Relaxed surfaces of Hf2Ni12P7 (P-6)

Miller indices refer to the conventional cell with roughly a = 8.9 Å, c = 3.5 Å. A slab's termination, or an adsorbate's site, needn't be the most stable one. Unless it was free, the lattice is the bulk crystal's, which may come from another functional.

A (12-31) slab with CO2H added as an adsorbate (CHHf8Ni48O2P28), relaxed in RPBE with the first 42 atoms held:
88
Lattice="9.7637 0 0 -1.5527 11.4858 0 0 0 23.2685" pbc="T T F"
P 2.699 5.005 6.212
P 6.639 8.201 6.391
P 3.371 10.044 6.455
Ni 7.669 10.184 6.483
Ni 5.978 0.571 6.736
Ni 2.852 2.849 6.946
Ni 0.7 4.018 6.939
Hf 4.049 7.378 6.912
Ni 0.581 1.058 6.955
Ni 4.767 4.522 6.971
Ni 6.871 5.992 6.983
P 8.158 0.562 7.087
Ni 1.265 6.47 7.056
Ni 1.479 8.999 7.065
Hf 7.524 3.207 7.321
P -0.14 10.416 7.329
Ni 3.52 0.109 7.442
P 4.902 2.3 7.394
P 8.971 5.537 7.43
Ni -1.042 8.034 7.487
Ni 5.41 9.887 7.453
P 1.287 2.502 8.542
Ni 6.372 7.797 8.634
P 5.296 5.772 8.686
P 2.073 7.612 8.775
Ni 3.18 9.701 8.81
Ni 8.994 1.467 9.081
Hf 2.663 4.888 9.05
Ni 7.573 10.195 9.052
Ni 1.5 0.303 9.158
Ni 3.431 2.017 9.271
Ni 5.579 3.496 9.26
Ni -0.17 3.997 9.29
Hf 6.214 0.652 9.432
Ni 0.118 6.565 9.359
Ni 0.58 9.183 9.584
Ni 7.382 5.55 9.661
Ni 4.063 7.428 9.735
P 5.226 9.412 9.69
P 8.211 7.902 9.814
P 2.03 11.274 9.819
P 7.613 3.02 9.934
P 9.723 0.038 10.808
Ni 5.05 5.365 10.891
P 3.965 3.321 11.01
P 0.73 5.152 11.053
Ni 1.858 7.249 11.102
Ni 6.096 10.548 11.344
Hf 1.342 2.426 11.406
Ni 6.167 7.832 11.35
Ni 4.235 1.091 11.499
Ni 8.341 9.324 11.476
Ni 0.525 11.072 11.544
Ni 8.303 1.54 11.593
Ni 8.57 4.095 11.605
Hf 3.301 9.716 11.722
Ni -0.747 6.699 11.817
Ni 6.077 3.096 11.858
Ni 2.705 4.935 11.986
P 3.91 6.935 11.994
P 6.877 5.487 12.09
P 0.668 8.829 12.106
P 6.303 0.614 12.288
Ni 3.811 2.911 13.323
P 6.849 9.091 13.287
P 2.641 0.842 13.374
P 9.165 2.68 13.443
Ni 0.517 4.758 13.382
Ni 4.836 5.356 13.538
Ni 4.723 8.121 13.599
Hf 8.205 11.454 13.649
Ni 7.043 6.906 13.705
Ni -0.746 8.505 13.788
Ni 1.311 10.089 13.797
Ni 5.333 10.559 13.826
Ni 4.736 0.314 13.885
Ni 7.181 1.797 13.932
Hf 1.961 7.175 13.863
Ni 7.684 4.391 13.962
Ni 1.462 2.51 14.24
P 5.732 3.395 14.318
P 2.595 4.58 14.296
P -0.659 6.368 14.369
P 3.333 9.572 14.545
O 0.136 0.096 15.726
O 1.216 2.028 16.248
C 0.635 0.966 16.554
H 0.518 0.71 17.622

A (12-31) slab with CO2H added as an adsorbate (CHHf8Ni48O2P28), relaxed in RPBE with the first 42 atoms held:
88
Lattice="9.7637 0 0 -1.5527 11.4858 0 0 0 23.2685" pbc="T T F"
P 3.358 9.567 6.216
P 5.722 3.325 6.433
P 2.588 4.571 6.449
P -0.651 6.401 6.378
Ni 1.474 2.561 6.728
Ni 4.751 0.319 6.846
Ni 7.179 1.714 6.821
Ni 7.652 4.363 6.772
Hf 1.97 7.189 6.885
Ni 1.314 10.083 6.937
Ni 5.348 10.561 6.936
Ni -0.738 8.552 6.952
Ni 7.057 6.908 7.051
Ni 4.889 5.329 7.216
Ni 4.75 8.118 7.18
P 2.634 0.813 7.322
P 9.131 2.663 7.261
Hf -1.552 11.478 7.317
Ni 0.506 4.792 7.374
Ni 3.811 2.907 7.46
P 6.878 9.102 7.464
P 6.281 0.576 8.542
Ni 2.732 4.984 8.741
P 6.879 5.458 8.662
P 0.698 8.83 8.657
Ni 6.05 3.106 8.815
P 3.894 6.968 8.786
Ni -0.752 6.739 8.892
Hf 3.329 9.694 9.044
Ni 8.55 4.121 9.117
Ni 4.248 1.052 9.216
Ni 8.262 1.553 9.186
Ni 0.547 11.059 9.205
Ni 8.379 9.345 9.319
Hf 1.332 2.444 9.426
Ni 6.241 7.751 9.424
Ni 6.11 10.509 9.395
P 0.741 5.168 9.701
Ni 1.848 7.257 9.666
P 3.965 3.328 9.79
Ni 5.041 5.353 9.842
P 9.719 0.058 9.934
P 7.61 3.029 10.829
P 8.253 7.909 10.947
Ni 7.403 5.608 10.99
Ni 4.058 7.435 11.013
P 2.022 11.262 10.95
P 5.257 9.413 11.057
Ni 0.547 9.159 11.176
Hf 6.223 0.675 11.327
Ni 0.138 6.524 11.426
Ni 3.403 1.998 11.473
Ni 5.548 3.455 11.487
Ni -0.175 3.996 11.474
Ni 7.438 10.236 11.631
Ni 1.475 0.24 11.655
Ni 8.983 1.491 11.707
Hf 2.691 4.878 11.702
Ni 3.254 9.7 11.912
P 2.074 7.657 11.994
P 5.373 5.763 12.07
Ni 6.387 7.828 12.066
P 1.277 2.451 12.341
Ni 3.549 0.085 13.313
P -0.739 5.563 13.323
Ni -1.008 8 13.269
Ni 5.404 9.825 13.348
P 8.137 0.35 13.427
P 4.953 2.285 13.364
P -0.112 10.375 13.453
Hf 7.586 3.215 13.614
Ni 6.922 5.987 13.722
Ni 1.32 6.505 13.722
Ni 1.522 9.006 13.703
Ni 2.924 2.874 13.799
Ni 0.806 4.098 13.768
Ni 4.843 4.513 13.785
Hf 4.08 7.344 13.828
Ni 0.541 1 13.937
Ni 6.012 0.531 14.003
Ni 7.686 10.091 14.247
P 3.385 10.024 14.318
P 6.654 8.141 14.357
P 2.78 5.036 14.542
O 8.181 2.897 15.583
O 0.249 1.586 15.909
C 9.048 2.265 16.317
H 8.89 2.362 17.407
